Relaxed crystal structures

TlRuO4 (P42/mmc), relaxed in r2SCAN:
{"group": "P4_2/mmc", "cell": {"a": 3.724, "c": 12.37}, "sites": [["Tl", "2e", 0, 0, 0.25], ["Ru", "2c", 0, 0.5, 0], ["O", "2a", 0, 0, 0], ["O", "2b", 0.5, 0.5, 0], ["O", "4i", 0, 0.5, 0.1626]]}

TlRuO4 (P2/c), relaxed in r2SCAN:
{"group": "P2/c", "cell": {"a": 4.91, "b": 5.847, "c": 5.217, "beta": 95.01}, "sites": [["Tl", "2f", 0.5, 0.6909, 0.25], ["Ru", "2e", 0, 0.1519, 0.25], ["O", "4g", 0.2122, 0.9077, 0.4565], ["O", "4g", 0.2435, 0.3721, 0.3958]]}

TlRuO4 (I41/a), relaxed in r2SCAN:
{"group": "I4_1/a", "origin": 2, "cell": {"a": 5.662, "c": 12.812}, "sites": [["Tl", "4b", 0, 0.25, 0.625], ["Ru", "4a", 0, 0.25, 0.125], ["O", "16f", 0.1176, 0.0242, 0.1996]]}

TlRuO4 (P21/c), relaxed in r2SCAN:
{"group": "P2_1/c", "cell": {"a": 5.733, "b": 4.854, "c": 5.549, "beta": 107.45}, "sites": [["Tl", "2d", 0.5, 0, 0.5], ["Ru", "2a", 0, 0, 0], ["O", "4e", 0.885, 0.2878, 0.1881], ["O", "4e", 0.3253, 0.1442, 0.1053]]}

TlRuO4 (P1), relaxed in r2SCAN:
{"group": "P1", "cell": {"a": 7.2, "b": 7.2, "c": 12.688, "alpha": 89.94, "beta": 73.6, "gamma": 60.03}, "sites": [["Tl", "1a", 0, 0, 0], ["Tl", "1a", 0.0002, 0.5022, 0.4943], ["Tl", "1a", 0.4712, 0.0156, 0.5262], ["Tl", "1a", 0.5, 0.5017, 0.0005], ["Tl", "1a", 0.5007, 0.0025, 0.0111], ["Tl", "1a", 0.9846, 0.5107, 0.0239], ["Tl", "1a", 0.9936, 0.0032, 0.5014], ["Ru", "1a", 0.489, 0.5061, 0.5115], ["Ru", "1a", 0.4903, 0.2558, 0.7585], ["Ru", "1a", 0.491, 0.2566, 0.263], ["Ru", "1a", 0.4919, 0.7496, 0.264], ["Ru", "1a", 0.4933, 0.7491, 0.7578], ["Ru", "1a", 0.9871, 0.2522, 0.2636], ["Ru", "1a", 0.9973, 0.7507, 0.7551], ["O", "1a", 0.1139, 0.1957, 0.5553], ["O", "1a", 0.1282, 0.6943, 0.0648], ["O", "1a", 0.1357, 0.1778, 0.1079], ["O", "1a", 0.1571, 0.6769, 0.5894], ["O", "1a", 0.1655, 0.9733, 0.3041], ["O", "1a", 0.1696, 0.3569, 0.2977], ["O", "1a", 0.1856, 0.8478, 0.7787], ["O", "1a", 0.1987, 0.4693, 0.7671], ["O", "1a", 0.3842, 0.2754, 0.9174], ["O", "1a", 0.3967, 0.8368, 0.9157], ["O", "1a", 0.4108, 0.5455, 0.2548], ["O", "1a", 0.4158, 0.3344, 0.429], ["O", "1a", 0.4257, 0.7499, 0.428], ["O", "1a", 0.4283, 0.0361, 0.7183], ["O", "1a", 0.5508, 0.9744, 0.273], ["O", "1a", 0.5644, 0.4675, 0.7929], ["O", "1a", 0.5654, 0.6567, 0.5996], ["O", "1a", 0.5661, 0.7278, 0.1026], ["O", "1a", 0.5733, 0.2059, 0.1004], ["O", "1a", 0.5776, 0.2683, 0.596], ["O", "1a", 0.7895, 0.1711, 0.2451], ["O", "1a", 0.7912, 0.04, 0.7421], ["O", "1a", 0.7932, 0.6706, 0.7384], ["O", "1a", 0.8057, 0.5436, 0.2337], ["O", "1a", 0.811, 0.3524, 0.4254], ["O", "1a", 0.8347, 0.8328, 0.4685], ["O", "1a", 0.865, 0.8119, 0.921], ["O", "1a", 0.8721, 0.3196, 0.9564]]}

TlRuO4 (P2), relaxed in r2SCAN:
{"group": "P2", "cell": {"a": 7.304, "b": 7.198, "c": 10.229, "beta": 90.65}, "sites": [["Tl", "1a", 0, 0, 0], ["Tl", "1a", 0, 0.4958, 0], ["Tl", "1b", 0, 0.9945, 0.5], ["Tl", "2e", 0.2337, 0.7475, 0.2541], ["Tl", "2e", 0.2743, 0.246, 0.2458], ["Ru", "1b", 0, 0.4932, 0.5], ["Ru", "1c", 0.5, 0.9912, 0], ["Ru", "1d", 0.5, 0.4998, 0.5], ["Ru", "2e", 0.2512, 0.2493, 0.7489], ["Ru", "2e", 0.2549, 0.7436, 0.7487], ["O", "2e", 0.0405, 0.2312, 0.8648], ["O", "2e", 0.0477, 0.7647, 0.8676], ["O", "2e", 0.0587, 0.696, 0.6181], ["O", "2e", 0.0714, 0.2991, 0.6132], ["O", "2e", 0.2226, 0.9965, 0.691], ["O", "2e", 0.2248, 0.9962, 0.3682], ["O", "2e", 0.2488, 0.4977, 0.428], ["O", "2e", 0.2486, 0.5047, 0.1387], ["O", "2e", 0.2503, 0.4961, 0.8059], ["O", "2e", 0.2736, 0.997, 0.0982], ["O", "2e", 0.4161, 0.8144, 0.8806], ["O", "2e", 0.4273, 0.1895, 0.8805], ["O", "2e", 0.4415, 0.682, 0.6266], ["O", "2e", 0.4567, 0.3007, 0.6303]]}

TlRuO4 (P2), relaxed in r2SCAN:
{"group": "P2", "cell": {"a": 7.289, "b": 7.155, "c": 10.37, "beta": 91.01}, "sites": [["Tl", "1a", 0, 0, 0], ["Tl", "1b", 0, 0.493, 0.5], ["Tl", "1c", 0.5, 0.4908, 0], ["Tl", "2e", 0.2378, 0.2529, 0.7518], ["Tl", "2e", 0.2737, 0.7492, 0.7427], ["Ru", "1a", 0, 0.5031, 0], ["Ru", "1b", 0, 0.9958, 0.5], ["Ru", "1d", 0.5, 0.9992, 0.5], ["Ru", "2e", 0.253, 0.7508, 0.2525], ["Ru", "2e", 0.2569, 0.2484, 0.2546], ["O", "2e", 0.0441, 0.1998, 0.3763], ["O", "2e", 0.0595, 0.8034, 0.3805], ["O", "2e", 0.0815, 0.2984, 0.1123], ["O", "2e", 0.0834, 0.6998, 0.1107], ["O", "2e", 0.2113, 0.995, 0.8574], ["O", "2e", 0.224, 0.5003, 0.9025], ["O", "2e", 0.2292, 0.4995, 0.3144], ["O", "2e", 0.2291, 0.9999, 0.1911], ["O", "2e", 0.2318, 0.4987, 0.6276], ["O", "2e", 0.2512, 0.9955, 0.5773], ["O", "2e", 0.4173, 0.1784, 0.3851], ["O", "2e", 0.4436, 0.8045, 0.3794], ["O", "2e", 0.4553, 0.7045, 0.1484], ["O", "2e", 0.4672, 0.2913, 0.157]]}

TlRuO4 (P21/c), relaxed in r2SCAN:
{"group": "P2_1/c", "cell": {"a": 7.698, "b": 5.279, "c": 7.318, "beta": 101.28}, "sites": [["Tl", "4e", 0.1441, 0.2217, 0.39], ["Ru", "4e", 0.6586, 0.2606, 0.799], ["O", "4e", 0.6711, 0.3707, 0.0523], ["O", "4e", 0.1864, 0.4787, 0.6233], ["O", "4e", 0.4519, 0.0691, 0.8026], ["O", "4e", 0.8802, 0.0379, 0.3179]]}

TlRuO4 (P21/c), relaxed in HSE06:
{"group": "P2_1/c", "cell": {"a": 7.671, "b": 5.241, "c": 7.313, "beta": 101.5}, "sites": [["Tl", "4e", 0.1457, 0.2236, 0.3862], ["Ru", "4e", 0.6603, 0.2592, 0.8014], ["O", "4e", 0.6743, 0.3714, 0.0534], ["O", "4e", 0.1894, 0.4719, 0.6219], ["O", "4e", 0.4524, 0.0678, 0.7988], ["O", "4e", 0.8816, 0.0447, 0.3161]]}

TlRuO4 (P2/c), relaxed in HSE06:
{"group": "P2/c", "cell": {"a": 4.868, "b": 5.87, "c": 5.182, "beta": 95}, "sites": [["Tl", "2f", 0.5, 0.6882, 0.25], ["Ru", "2e", 0, 0.149, 0.25], ["O", "4g", 0.2104, 0.9051, 0.4526], ["O", "4g", 0.2447, 0.3672, 0.3966]]}

TlRuO4 (P-1), relaxed in r2SCAN:
{"group": "P-1", "cell": {"a": 7.268, "b": 7.292, "c": 9.83, "alpha": 79.74, "beta": 88.58, "gamma": 59.92}, "sites": [["Tl", "2i", 0.07, 0.16, 0.1768], ["Tl", "2i", 0.249, 0.258, 0.4812], ["Tl", "2i", 0.2526, 0.748, 0.5053], ["Ru", "2i", 0.0427, 0.6789, 0.1947], ["Ru", "2i", 0.4534, 0.3257, 0.8097], ["Ru", "2i", 0.4544, 0.8194, 0.8112], ["O", "2i", 0.055, 0.6332, 0.404], ["O", "2i", 0.0682, 0.1077, 0.3936], ["O", "2i", 0.095, 0.6674, 0.0098], ["O", "2i", 0.1642, 0.0263, 0.8281], ["O", "2i", 0.1684, 0.3972, 0.8031], ["O", "2i", 0.2471, 0.7705, 0.2133], ["O", "2i", 0.2495, 0.3639, 0.2327], ["O", "2i", 0.3688, 0.6235, 0.776], ["O", "2i", 0.4086, 0.9149, 0.6067], ["O", "2i", 0.4414, 0.982, 0.1798], ["O", "2i", 0.4315, 0.3705, 0.5984], ["O", "2i", 0.4865, 0.2852, 0.0001]]}

TlRuO4 (P21/c), relaxed in r2SCAN+U:
{"group": "P2_1/c", "cell": {"a": 7.633, "b": 5.285, "c": 7.354, "beta": 100.97}, "sites": [["Tl", "4e", 0.1494, 0.2251, 0.3872], ["Ru", "4e", 0.6604, 0.2617, 0.8023], ["O", "4e", 0.6712, 0.373, 0.0544], ["O", "4e", 0.1881, 0.4765, 0.6214], ["O", "4e", 0.4461, 0.0764, 0.8029], ["O", "4e", 0.8838, 0.0411, 0.3187]]}

TlRuO4 (P-1), relaxed in r2SCAN+U:
{"group": "P-1", "cell": {"a": 7.296, "b": 7.28, "c": 9.798, "alpha": 80.2, "beta": 89.23, "gamma": 59.99}, "sites": [["Tl", "2i", 0.0549, 0.1524, 0.1769], ["Tl", "2i", 0.2477, 0.2595, 0.4811], ["Tl", "2i", 0.2528, 0.7473, 0.5116], ["Ru", "2i", 0.0397, 0.6749, 0.196], ["Ru", "2i", 0.4579, 0.3249, 0.8079], ["Ru", "2i", 0.4597, 0.8212, 0.8107], ["O", "2i", 0.0543, 0.6373, 0.4057], ["O", "2i", 0.0721, 0.1029, 0.3932], ["O", "2i", 0.0805, 0.6568, 0.0111], ["O", "2i", 0.1617, 0.0199, 0.8354], ["O", "2i", 0.1709, 0.4027, 0.7949], ["O", "2i", 0.244, 0.7714, 0.209], ["O", "2i", 0.2509, 0.3636, 0.2388], ["O", "2i", 0.3625, 0.6304, 0.7685], ["O", "2i", 0.4062, 0.9229, 0.6076], ["O", "2i", 0.4437, 0.9802, 0.1728], ["O", "2i", 0.4388, 0.3651, 0.5957], ["O", "2i", 0.484, 0.3001, 0.0005]]}
